Relaxed structures from a DFT study of the reaction Co(C5H5)(CO)* → Co(C5H5)* + CO* (further dissociation; following CoCp(CO)2 → Co(C5H5)(CO)* + CO*; the grafted Co is bonded to three Mo of the surface) on bare Mo(110)

They can include metastable forms and reference structures, such as a clean host or a free molecule. Learned potentials proposed many of the starting structures, and made any amorphous part.

A slab (C7CoH5Mo64O2), relaxed in r2SCAN+rVV10 with the first 32 atoms held:
79
Lattice="10.8912 0 0 -3.6304 10.2683 0 0 0 22.5" pbc="T T F"
Mo 0.908 1.284 6
Mo 3.63 1.284 6
Mo 6.353 1.284 6
Mo 9.076 1.284 6
Mo 0 3.851 6
Mo 2.723 3.851 6
Mo 5.446 3.851 6
Mo 8.168 3.851 6
Mo -0.908 6.418 6
Mo 1.815 6.418 6
Mo 4.538 6.418 6
Mo 7.261 6.418 6
Mo -1.815 8.985 6
Mo 0.908 8.985 6
Mo 3.63 8.985 6
Mo 6.353 8.985 6
Mo 0 0 8.223
Mo 2.723 0 8.223
Mo 5.446 0 8.223
Mo 8.168 0 8.223
Mo -0.908 2.567 8.223
Mo 1.815 2.567 8.223
Mo 4.538 2.567 8.223
Mo 7.261 2.567 8.223
Mo -1.815 5.134 8.223
Mo 0.908 5.134 8.223
Mo 3.63 5.134 8.223
Mo 6.353 5.134 8.223
Mo -2.723 7.701 8.223
Mo 0 7.701 8.223
Mo 2.723 7.701 8.223
Mo 5.446 7.701 8.223
Mo 0.893 1.272 10.442
Mo 3.597 1.252 10.414
Mo 2.741 3.886 10.409
Mo 5.462 3.862 10.439
Mo 8.182 3.867 10.423
Mo -0.889 6.414 10.449
Mo 7.28 6.439 10.443
Mo 0.897 8.972 10.444
Mo 6.341 1.274 10.468
Mo 9.07 1.286 10.47
Mo 0.011 3.852 10.455
Mo 1.836 6.405 10.462
Mo 4.553 6.413 10.488
Mo -1.827 8.978 10.483
Mo 3.617 8.997 10.469
Mo 6.322 8.992 10.456
Mo 4.464 2.482 12.516
Mo 1.804 2.567 12.618
Mo 7.347 2.614 12.643
Mo 9.943 2.607 12.614
Mo 0.931 5.134 12.605
Mo 6.38 5.099 12.633
Mo 9.075 5.123 12.576
Mo 0.038 7.637 12.585
Mo 2.738 7.677 12.583
Mo 8.158 7.665 12.555
Mo 5.418 7.752 12.576
Mo -0.883 10.159 12.64
Mo 8.175 0.017 12.668
Mo 10.835 0.027 12.652
Mo 3.654 5.15 12.708
Mo 1.762 10.244 12.674
C 5.642 3.447 13.918
C 1.362 1.204 13.961
O 5.205 4.631 14.387
O 1.316 0.045 14.49
Co 6.099 1.7 14.512
H 1.73 9.299 15.346
H 4.34 10 15.457
C 2.113 10.266 15.648
C 7.132 0.369 15.712
H 3.899 1.116 16.229
C 4.975 1.079 16.167
C 7.206 1.681 16.26
H 8.108 2.251 16.417
C 5.876 2.116 16.531
H 5.596 3.09 16.904

A slab (C7CoH5Mo64O2), relaxed in r2SCAN+rVV10 with the first 32 atoms held:
79
Lattice="10.8912 0 0 -3.6304 10.2683 0 0 0 22.5" pbc="T T F"
Mo 0.908 1.284 6
Mo 3.63 1.284 6
Mo 6.353 1.284 6
Mo 9.076 1.284 6
Mo 0 3.851 6
Mo 2.723 3.851 6
Mo 5.446 3.851 6
Mo 8.168 3.851 6
Mo -0.908 6.418 6
Mo 1.815 6.418 6
Mo 4.538 6.418 6
Mo 7.261 6.418 6
Mo -1.815 8.985 6
Mo 0.908 8.985 6
Mo 3.63 8.985 6
Mo 6.353 8.985 6
Mo 0 0 8.223
Mo 2.723 0 8.223
Mo 5.446 0 8.223
Mo 8.168 0 8.223
Mo -0.908 2.567 8.223
Mo 1.815 2.567 8.223
Mo 4.538 2.567 8.223
Mo 7.261 2.567 8.223
Mo -1.815 5.134 8.223
Mo 0.908 5.134 8.223
Mo 3.63 5.134 8.223
Mo 6.353 5.134 8.223
Mo -2.723 7.701 8.223
Mo 0 7.701 8.223
Mo 2.723 7.701 8.223
Mo 5.446 7.701 8.223
Mo 0.893 1.272 10.442
Mo 3.597 1.253 10.415
Mo 2.741 3.886 10.41
Mo 5.463 3.862 10.439
Mo 8.183 3.867 10.423
Mo -0.889 6.414 10.449
Mo 7.28 6.438 10.443
Mo 0.897 8.972 10.445
Mo 6.341 1.273 10.468
Mo 9.071 1.286 10.469
Mo 0.011 3.852 10.454
Mo 1.836 6.405 10.462
Mo 4.553 6.413 10.487
Mo -1.827 8.978 10.484
Mo 3.617 8.997 10.469
Mo 6.322 8.992 10.456
Mo 4.465 2.482 12.517
Mo 1.804 2.565 12.618
Mo 7.349 2.613 12.64
Mo 9.944 2.605 12.614
Mo 0.93 5.134 12.605
Mo 6.379 5.098 12.634
Mo 9.075 5.122 12.576
Mo 0.037 7.636 12.585
Mo 2.737 7.677 12.584
Mo 5.418 7.75 12.575
Mo 8.157 7.664 12.555
Mo -0.885 10.158 12.639
Mo 8.172 0.016 12.67
Mo 10.833 0.026 12.652
Mo 3.652 5.151 12.706
Mo 1.761 10.245 12.673
C 5.65 3.443 13.918
C 1.359 1.204 13.962
O 5.207 4.625 14.388
O 1.311 0.044 14.49
Co 6.105 1.697 14.512
H 1.681 9.319 15.363
H 4.31 9.949 15.437
C 5.725 0.007 15.658
C 7.123 0.342 15.7
C 4.994 1.11 16.184
C 7.241 1.654 16.242
H 3.92 1.178 16.261
H 8.16 2.2 16.383
C 5.928 2.125 16.531
H 5.679 3.106 16.904

A slab (C7CoH5Mo64O2), relaxed in r2SCAN+rVV10 with the first 32 atoms held:
79
Lattice="10.8912 0 0 -3.6304 10.2683 0 0 0 22.5" pbc="T T F"
Mo 0.908 1.284 6
Mo 3.63 1.284 6
Mo 6.353 1.284 6
Mo 9.076 1.284 6
Mo 0 3.851 6
Mo 2.723 3.851 6
Mo 5.446 3.851 6
Mo 8.168 3.851 6
Mo -0.908 6.418 6
Mo 1.815 6.418 6
Mo 4.538 6.418 6
Mo 7.261 6.418 6
Mo -1.815 8.985 6
Mo 0.908 8.985 6
Mo 3.63 8.985 6
Mo 6.353 8.985 6
Mo 0 0 8.223
Mo 2.723 0 8.223
Mo 5.446 0 8.223
Mo 8.168 0 8.223
Mo -0.908 2.567 8.223
Mo 1.815 2.567 8.223
Mo 4.538 2.567 8.223
Mo 7.261 2.567 8.223
Mo -1.815 5.134 8.223
Mo 0.908 5.134 8.223
Mo 3.63 5.134 8.223
Mo 6.353 5.134 8.223
Mo -2.723 7.701 8.223
Mo 0 7.701 8.223
Mo 2.723 7.701 8.223
Mo 5.446 7.701 8.223
Mo 9.06 1.249 10.409
Mo 0.893 1.266 10.427
Mo 3.618 1.275 10.438
Mo 5.471 3.899 10.408
Mo 4.533 6.435 10.443
Mo -1.835 8.972 10.424
Mo 6.34 8.98 10.449
Mo 6.346 1.281 10.463
Mo 8.192 3.835 10.461
Mo 0.022 3.851 10.463
Mo 2.727 3.858 10.479
Mo -0.893 6.403 10.488
Mo 1.835 6.412 10.462
Mo 7.275 6.425 10.455
Mo 0.893 8.993 10.495
Mo 3.606 8.996 10.47
Mo 4.641 2.662 12.519
Mo 2.688 0.05 12.642
Mo 8.129 0.022 12.577
Mo -0.873 2.55 12.632
Mo 7.263 2.568 12.58
Mo 6.403 5.168 12.551
Mo 0.002 7.67 12.55
Mo 2.717 7.72 12.591
Mo 5.427 7.697 12.576
Mo -2.736 7.766 12.587
Mo -3.602 10.239 12.584
Mo 1.783 2.499 12.675
Mo 0.957 5.103 12.708
Mo 3.609 5.152 12.676
Mo 9.019 5.228 12.667
Mo 1.804 10.242 12.727
C 3.498 1.67 13.93
C -0.56 3.906 13.999
O 3.901 0.47 14.386
Co 3.077 3.399 14.562
O -0.474 5.042 14.551
H 4.406 5.779 15.524
H 1.711 5.718 15.605
C 2.368 4.894 15.838
C 3.799 4.925 15.793
C 4.276 3.661 16.236
H 5.309 3.354 16.285
C 1.968 3.608 16.305
H 0.951 3.269 16.43
C 3.145 2.851 16.55
H 3.18 1.82 16.868

A slab (C7CoH5Mo64O2), relaxed in r2SCAN+rVV10 with the first 32 atoms held:
79
Lattice="10.8912 0 0 -3.6304 10.2683 0 0 0 22.5" pbc="T T F"
Mo 0.908 1.284 6
Mo 3.63 1.284 6
Mo 6.353 1.284 6
Mo 9.076 1.284 6
Mo 0 3.851 6
Mo 2.723 3.851 6
Mo 5.446 3.851 6
Mo 8.168 3.851 6
Mo -0.908 6.418 6
Mo 1.815 6.418 6
Mo 4.538 6.418 6
Mo 7.261 6.418 6
Mo -1.815 8.985 6
Mo 0.908 8.985 6
Mo 3.63 8.985 6
Mo 6.353 8.985 6
Mo 0 0 8.223
Mo 2.723 0 8.223
Mo 5.446 0 8.223
Mo 8.168 0 8.223
Mo -0.908 2.567 8.223
Mo 1.815 2.567 8.223
Mo 4.538 2.567 8.223
Mo 7.261 2.567 8.223
Mo -1.815 5.134 8.223
Mo 0.908 5.134 8.223
Mo 3.63 5.134 8.223
Mo 6.353 5.134 8.223
Mo -2.723 7.701 8.223
Mo 0 7.701 8.223
Mo 2.723 7.701 8.223
Mo 5.446 7.701 8.223
Mo 0.893 1.272 10.443
Mo 3.597 1.253 10.415
Mo 2.74 3.886 10.41
Mo 5.462 3.862 10.439
Mo 8.183 3.866 10.424
Mo -0.889 6.413 10.449
Mo 7.28 6.439 10.443
Mo 0.897 8.972 10.444
Mo 6.341 1.273 10.468
Mo 9.07 1.286 10.47
Mo 0.011 3.852 10.454
Mo 1.836 6.405 10.461
Mo 4.552 6.413 10.487
Mo -1.826 8.978 10.484
Mo 3.618 8.998 10.469
Mo 6.322 8.992 10.456
Mo 4.464 2.482 12.517
Mo 1.805 2.566 12.62
Mo 7.348 2.613 12.642
Mo 9.944 2.605 12.614
Mo 0.93 5.134 12.604
Mo 6.379 5.098 12.632
Mo 9.075 5.122 12.576
Mo 0.039 7.637 12.585
Mo 2.738 7.677 12.584
Mo 8.157 7.664 12.554
Mo 5.418 7.752 12.575
Mo -0.883 10.159 12.639
Mo 8.173 0.016 12.669
Mo 10.835 0.027 12.652
Mo 3.652 5.151 12.707
Mo 1.762 10.244 12.674
C 5.649 3.443 13.919
C 1.364 1.204 13.964
O 5.203 4.625 14.384
O 1.315 0.044 14.491
Co 6.102 1.699 14.514
H 1.712 9.306 15.35
H 4.33 9.981 15.452
C 5.737 0 15.651
C 7.129 0.358 15.71
H 3.906 1.138 16.239
C 4.982 1.09 16.172
C 7.219 1.67 16.256
H 8.127 2.232 16.408
C 5.895 2.118 16.532
H 5.627 3.095 16.906

A slab (C7CoH5Mo64O2), relaxed in r2SCAN+rVV10 with the first 32 atoms held:
79
Lattice="10.8912 0 0 -3.6304 10.2683 0 0 0 22.5" pbc="T T F"
Mo 0.908 1.284 6
Mo 3.63 1.284 6
Mo 6.353 1.284 6
Mo 9.076 1.284 6
Mo 0 3.851 6
Mo 2.723 3.851 6
Mo 5.446 3.851 6
Mo 8.168 3.851 6
Mo -0.908 6.418 6
Mo 1.815 6.418 6
Mo 4.538 6.418 6
Mo 7.261 6.418 6
Mo -1.815 8.985 6
Mo 0.908 8.985 6
Mo 3.63 8.985 6
Mo 6.353 8.985 6
Mo 0 0 8.223
Mo 2.723 0 8.223
Mo 5.446 0 8.223
Mo 8.168 0 8.223
Mo -0.908 2.567 8.223
Mo 1.815 2.567 8.223
Mo 4.538 2.567 8.223
Mo 7.261 2.567 8.223
Mo -1.815 5.134 8.223
Mo 0.908 5.134 8.223
Mo 3.63 5.134 8.223
Mo 6.353 5.134 8.223
Mo -2.723 7.701 8.223
Mo 0 7.701 8.223
Mo 2.723 7.701 8.223
Mo 5.446 7.701 8.223
Mo 0.905 1.276 10.447
Mo -0.002 3.852 10.45
Mo 2.742 3.882 10.426
Mo 8.174 3.866 10.435
Mo -0.899 6.413 10.441
Mo 1.816 6.417 10.449
Mo 7.291 6.445 10.417
Mo 0.888 8.982 10.432
Mo 6.336 8.982 10.442
Mo 3.63 1.28 10.47
Mo 6.349 1.283 10.475
Mo 9.075 1.282 10.468
Mo 5.455 3.84 10.469
Mo 4.561 6.415 10.469
Mo -1.819 8.993 10.481
Mo 3.618 8.986 10.455
Mo 8.163 7.663 12.548
Mo 10.836 0.004 12.643
Mo 1.802 2.544 12.587
Mo 9.94 2.583 12.606
Mo -1.793 5.099 12.596
Mo 0.829 5.131 12.609
Mo 3.515 5.141 12.638
Mo 6.373 5.118 12.63
Mo 0.019 7.653 12.584
Mo 2.709 7.664 12.576
Mo 5.409 7.719 12.572
Mo 1.761 10.241 12.645
Mo 4.552 10.237 12.643
Mo 4.588 2.565 12.681
Mo 7.323 2.564 12.668
Mo -0.881 10.167 12.656
C 1.331 1.219 13.958
C 5.184 4.416 14
Co 6.45 1.183 14.341
O 1.272 0.075 14.511
O 4.155 3.943 14.547
H 4.374 9.585 15.812
C 7.306 0.135 15.915
C 5.886 0.02 15.989
C 7.647 1.517 16.034
H 8.647 1.923 16.028
H 1.687 9.371 15.955
C 5.352 1.334 16.113
H 4.306 1.593 16.166
C 6.44 2.255 16.151
H 6.36 3.328 16.231

A slab (C7CoH5Mo64O2), relaxed in r2SCAN+rVV10 with the first 32 atoms held:
79
Lattice="10.8912 0 0 -3.6304 10.2683 0 0 0 22.5" pbc="T T F"
Mo 0.908 1.284 6
Mo 3.63 1.284 6
Mo 6.353 1.284 6
Mo 9.076 1.284 6
Mo 0 3.851 6
Mo 2.723 3.851 6
Mo 5.446 3.851 6
Mo 8.168 3.851 6
Mo -0.908 6.418 6
Mo 1.815 6.418 6
Mo 4.538 6.418 6
Mo 7.261 6.418 6
Mo -1.815 8.985 6
Mo 0.908 8.985 6
Mo 3.63 8.985 6
Mo 6.353 8.985 6
Mo 0 0 8.223
Mo 2.723 0 8.223
Mo 5.446 0 8.223
Mo 8.168 0 8.223
Mo -0.908 2.567 8.223
Mo 1.815 2.567 8.223
Mo 4.538 2.567 8.223
Mo 7.261 2.567 8.223
Mo -1.815 5.134 8.223
Mo 0.908 5.134 8.223
Mo 3.63 5.134 8.223
Mo 6.353 5.134 8.223
Mo -2.723 7.701 8.223
Mo 0 7.701 8.223
Mo 2.723 7.701 8.223
Mo 5.446 7.701 8.223
Mo 0.905 1.276 10.447
Mo -0.003 3.852 10.45
Mo 2.742 3.882 10.425
Mo 8.174 3.865 10.435
Mo -0.899 6.413 10.44
Mo 1.817 6.417 10.449
Mo 7.291 6.445 10.418
Mo 0.888 8.982 10.432
Mo 6.336 8.982 10.442
Mo 3.63 1.28 10.469
Mo 6.348 1.283 10.476
Mo 9.074 1.282 10.468
Mo 5.455 3.84 10.469
Mo 4.562 6.415 10.469
Mo -1.819 8.993 10.481
Mo 3.618 8.986 10.455
Mo 8.163 7.663 12.548
Mo 10.837 0.005 12.642
Mo 1.803 2.545 12.586
Mo 9.94 2.584 12.605
Mo -1.792 5.1 12.597
Mo 0.829 5.133 12.609
Mo 3.515 5.142 12.638
Mo 6.374 5.117 12.63
Mo 0.019 7.655 12.584
Mo 2.71 7.664 12.576
Mo 5.408 7.721 12.572
Mo 1.761 10.243 12.647
Mo 4.553 10.239 12.644
Mo 4.588 2.564 12.682
Mo 7.323 2.565 12.668
Mo -0.881 10.168 12.656
C 1.328 1.221 13.957
C 5.183 4.415 13.999
Co 6.454 1.179 14.343
O 1.271 0.078 14.511
O 4.154 3.94 14.544
H 4.466 9.648 15.808
C 7.358 0.162 15.91
H 1.793 9.301 15.937
C 7.629 1.559 16.043
H 8.607 2.016 16.04
C 2.314 10.245 15.981
C 5.346 1.262 16.115
H 4.288 1.468 16.166
C 6.388 2.235 16.164
H 6.254 3.3 16.26

A slab (C7CoH5Mo64O2), relaxed in r2SCAN+rVV10 with the first 32 atoms held:
79
Lattice="10.8912 0 0 -3.6304 10.2683 0 0 0 22.5" pbc="T T F"
Mo 0.908 1.284 6
Mo 3.63 1.284 6
Mo 6.353 1.284 6
Mo 9.076 1.284 6
Mo 0 3.851 6
Mo 2.723 3.851 6
Mo 5.446 3.851 6
Mo 8.168 3.851 6
Mo -0.908 6.418 6
Mo 1.815 6.418 6
Mo 4.538 6.418 6
Mo 7.261 6.418 6
Mo -1.815 8.985 6
Mo 0.908 8.985 6
Mo 3.63 8.985 6
Mo 6.353 8.985 6
Mo 0 0 8.223
Mo 2.723 0 8.223
Mo 5.446 0 8.223
Mo 8.168 0 8.223
Mo -0.908 2.567 8.223
Mo 1.815 2.567 8.223
Mo 4.538 2.567 8.223
Mo 7.261 2.567 8.223
Mo -1.815 5.134 8.223
Mo 0.908 5.134 8.223
Mo 3.63 5.134 8.223
Mo 6.353 5.134 8.223
Mo -2.723 7.701 8.223
Mo 0 7.701 8.223
Mo 2.723 7.701 8.223
Mo 5.446 7.701 8.223
Mo 0.904 1.276 10.448
Mo 3.618 1.259 10.435
Mo 2.748 3.87 10.418
Mo 8.171 3.866 10.436
Mo -0.904 6.412 10.444
Mo 1.812 6.42 10.442
Mo 0.889 8.977 10.428
Mo 6.338 8.981 10.445
Mo 6.345 1.282 10.473
Mo 9.08 1.284 10.465
Mo 5.468 3.846 10.468
Mo 0.004 3.852 10.458
Mo 4.55 6.418 10.47
Mo 7.273 6.425 10.455
Mo -1.826 8.981 10.484
Mo 3.616 8.991 10.451
Mo 10.843 0.019 12.646
Mo 1.817 2.552 12.615
Mo 7.348 2.564 12.646
Mo 9.954 2.606 12.61
Mo 0.882 5.148 12.605
Mo 9.073 5.114 12.59
Mo 3.553 5.191 12.575
Mo 0.023 7.648 12.584
Mo -2.716 7.682 12.562
Mo 2.703 7.713 12.576
Mo 5.408 7.723 12.558
Mo -0.867 10.179 12.642
Mo 1.767 10.23 12.644
Mo 4.56 10.266 12.646
Mo 4.595 2.598 12.711
Mo 6.38 5.127 12.659
C 1.344 1.216 13.969
C 4.985 4 14.022
Co 6.439 1.202 14.348
O 1.29 0.07 14.514
O 5.283 4.985 14.713
H 4.517 9.627 15.67
C 7.417 0.141 15.826
H 1.848 9.285 15.914
C 7.701 1.532 16.004
H 8.68 1.985 15.972
C 2.374 10.225 15.963
C 5.424 1.237 16.181
C 6.472 2.204 16.215
H 4.37 1.444 16.287
H 6.348 3.267 16.353

A slab (C7CoH5Mo64O2), relaxed in r2SCAN+rVV10 with the first 32 atoms held:
79
Lattice="10.8912 0 0 -3.6304 10.2683 0 0 0 22.5" pbc="T T F"
Mo 0.908 1.284 6
Mo 3.63 1.284 6
Mo 6.353 1.284 6
Mo 9.076 1.284 6
Mo 0 3.851 6
Mo 2.723 3.851 6
Mo 5.446 3.851 6
Mo 8.168 3.851 6
Mo -0.908 6.418 6
Mo 1.815 6.418 6
Mo 4.538 6.418 6
Mo 7.261 6.418 6
Mo -1.815 8.985 6
Mo 0.908 8.985 6
Mo 3.63 8.985 6
Mo 6.353 8.985 6
Mo 0 0 8.223
Mo 2.723 0 8.223
Mo 5.446 0 8.223
Mo 8.168 0 8.223
Mo -0.908 2.567 8.223
Mo 1.815 2.567 8.223
Mo 4.538 2.567 8.223
Mo 7.261 2.567 8.223
Mo -1.815 5.134 8.223
Mo 0.908 5.134 8.223
Mo 3.63 5.134 8.223
Mo 6.353 5.134 8.223
Mo -2.723 7.701 8.223
Mo 0 7.701 8.223
Mo 2.723 7.701 8.223
Mo 5.446 7.701 8.223
Mo 0.904 1.276 10.447
Mo -0.002 3.852 10.449
Mo 2.741 3.882 10.425
Mo 8.174 3.864 10.434
Mo -0.899 6.413 10.44
Mo 1.817 6.417 10.449
Mo 7.292 6.445 10.417
Mo 0.889 8.981 10.431
Mo 6.336 8.982 10.442
Mo 3.63 1.28 10.47
Mo 6.347 1.283 10.476
Mo 9.074 1.282 10.468
Mo 5.455 3.839 10.47
Mo 4.561 6.415 10.469
Mo -1.819 8.994 10.481
Mo 3.618 8.987 10.454
Mo 8.163 7.664 12.547
Mo 10.836 0.004 12.642
Mo 1.801 2.546 12.588
Mo 9.94 2.584 12.605
Mo -1.793 5.099 12.597
Mo 0.829 5.133 12.608
Mo 3.515 5.143 12.638
Mo 6.374 5.118 12.628
Mo 0.019 7.653 12.583
Mo 2.71 7.665 12.577
Mo 5.407 7.721 12.571
Mo 1.761 10.241 12.647
Mo 4.551 10.241 12.642
Mo 4.588 2.566 12.681
Mo 7.321 2.564 12.668
Mo -0.88 10.169 12.654
C 1.334 1.22 13.959
C 5.185 4.419 13.999
Co 6.451 1.182 14.343
O 1.273 0.076 14.511
O 4.156 3.946 14.546
H 4.3 9.537 15.845
C 7.259 0.111 15.934
C 5.835 0.045 15.993
C 7.645 1.481 16.048
H 8.657 1.854 16.045
H 1.607 9.416 15.956
C 5.345 1.378 16.103
H 4.307 1.672 16.14
C 6.463 2.261 16.15
H 6.419 3.336 16.231
